Relaxed structures: In0.5625Al0.4375As0.9375P0.0625/ZnS0.375Te0.625 on InP(110)

Each layer is strained to the substrate's lattice, and an alloy is one quasirandom cell.

A superlattice of the two layers (Al14As30In18P2S12Te20Zn32), relaxed in r2SCAN:
128
Lattice="8.3226 0 0 0 11.77 0 0 0 32.9814" pbc="T T T"
As 2.084 4.376 0.978
As 2.08 10.158 1.011
As 6.243 4.293 1.085
As 6.249 10.128 1.105
In 4.175 5.879 1.235
In 4.174 11.693 1.225
In 8.315 11.69 1.172
In 8.315 5.869 1.293
Al 6.267 2.953 3.142
Al 2.067 8.902 3.121
In 2.063 2.936 3.152
As 4.165 7.604 3.183
Al 6.263 8.902 3.218
As 4.274 1.506 3.317
As 8.215 1.465 3.274
As 0.004 7.524 3.324
As 6.365 4.477 5.081
As 2.083 10.416 5.077
As 1.969 4.584 5.204
In 4.196 5.948 5.203
Al 4.199 11.731 5.234
Al 8.3 11.733 5.214
Al 8.293 6.011 5.273
As 6.255 10.306 5.264
As 0.012 1.351 7.221
As 4.164 1.377 7.223
In 2.072 2.946 7.24
In 6.264 2.935 7.21
P 8.216 7.378 7.222
In 2.03 8.837 7.212
As 4.274 7.459 7.308
Al 6.309 8.819 7.266
As 2.077 4.424 9.397
In 4.202 5.937 9.433
In 8.292 5.975 9.389
As 6.275 10.111 9.371
As 2.076 10.219 9.449
In 4.211 11.728 9.436
In 8.3 11.746 9.444
As 6.258 4.313 9.451
In 2.068 2.926 11.546
Al 6.271 2.938 11.481
As 4.169 7.579 11.475
Al 2.07 8.876 11.475
Al 6.267 8.875 11.49
As 8.214 1.446 11.613
As 4.284 1.471 11.611
As 0.006 7.492 11.56
As 6.362 4.497 13.367
As 2.083 10.405 13.405
In 4.204 5.978 13.529
Al 8.3 6.014 13.537
As 6.252 10.271 13.545
As 1.982 4.601 13.57
Al 4.193 11.724 13.568
Al 8.302 11.718 13.574
In 6.267 2.835 15.379
P 8.242 7.297 15.537
Al 6.3 8.718 15.502
In 2.039 8.761 15.464
As 0.021 1.313 15.609
As 4.146 1.36 15.576
In 2.06 2.92 15.557
As 4.247 7.365 15.722
Zn 0.145 5.85 17.404
Zn 3.966 5.776 17.544
Te 6.257 10.327 17.637
Zn 4.176 0.23 17.718
S 2.041 4.361 17.714
Te 6.237 4.371 17.728
Zn 8.31 0.228 17.77
Te 2.076 10.41 17.8
S 0.033 1.563 19.726
S 4.11 1.558 19.698
Zn 2.064 2.926 19.708
Te 0.061 7.228 19.65
Te 4.086 7.235 19.715
Zn 6.236 8.677 19.665
Zn 6.234 2.785 19.846
Zn 2.069 8.885 19.921
Zn 3.998 0.046 21.538
Zn 0.151 0.043 21.553
Te 6.236 10.374 21.637
S 2.075 4.31 21.666
S 6.237 4.311 21.664
Zn 4.15 5.549 21.687
Zn 0.003 5.554 21.652
S 2.074 10.404 21.696
Zn 6.238 3.021 23.605
Zn 2.074 8.97 23.591
Te 0.038 1.54 23.713
Te 4.112 1.54 23.705
Zn 2.073 3.155 23.742
Te 0.047 7.261 23.682
Te 4.103 7.264 23.703
Zn 6.236 8.799 23.744
S 2.076 4.301 25.836
Zn 0.193 5.719 25.804
Zn 3.961 5.716 25.809
Te 6.238 10.385 25.848
Te 6.238 4.341 25.868
Te 2.076 10.373 25.861
Zn 0.007 0.205 25.974
Zn 4.144 0.206 25.972
Zn 2.073 2.914 27.845
S 0.043 1.572 27.891
S 4.107 1.571 27.894
Te 0.053 7.256 27.899
Te 4.099 7.259 27.892
Zn 6.239 8.731 27.861
Zn 6.237 2.794 28.021
Zn 2.075 8.914 28.048
Zn 0.15 0.037 29.692
Zn 4.008 0.036 29.697
S 2.077 4.308 29.787
S 6.236 4.29 29.877
Zn 4.159 5.538 29.852
Zn 8.315 5.542 29.87
S 2.078 10.41 29.856
Te 6.242 10.385 29.866
Te 0.022 1.553 31.84
Te 0.024 7.318 31.846
Te 4.13 7.324 31.802
Zn 2.077 9.024 31.826
Te 4.134 1.535 31.863
Zn 6.232 3.118 31.928
Zn 2.084 3.169 31.863
Zn 6.236 8.866 32.024
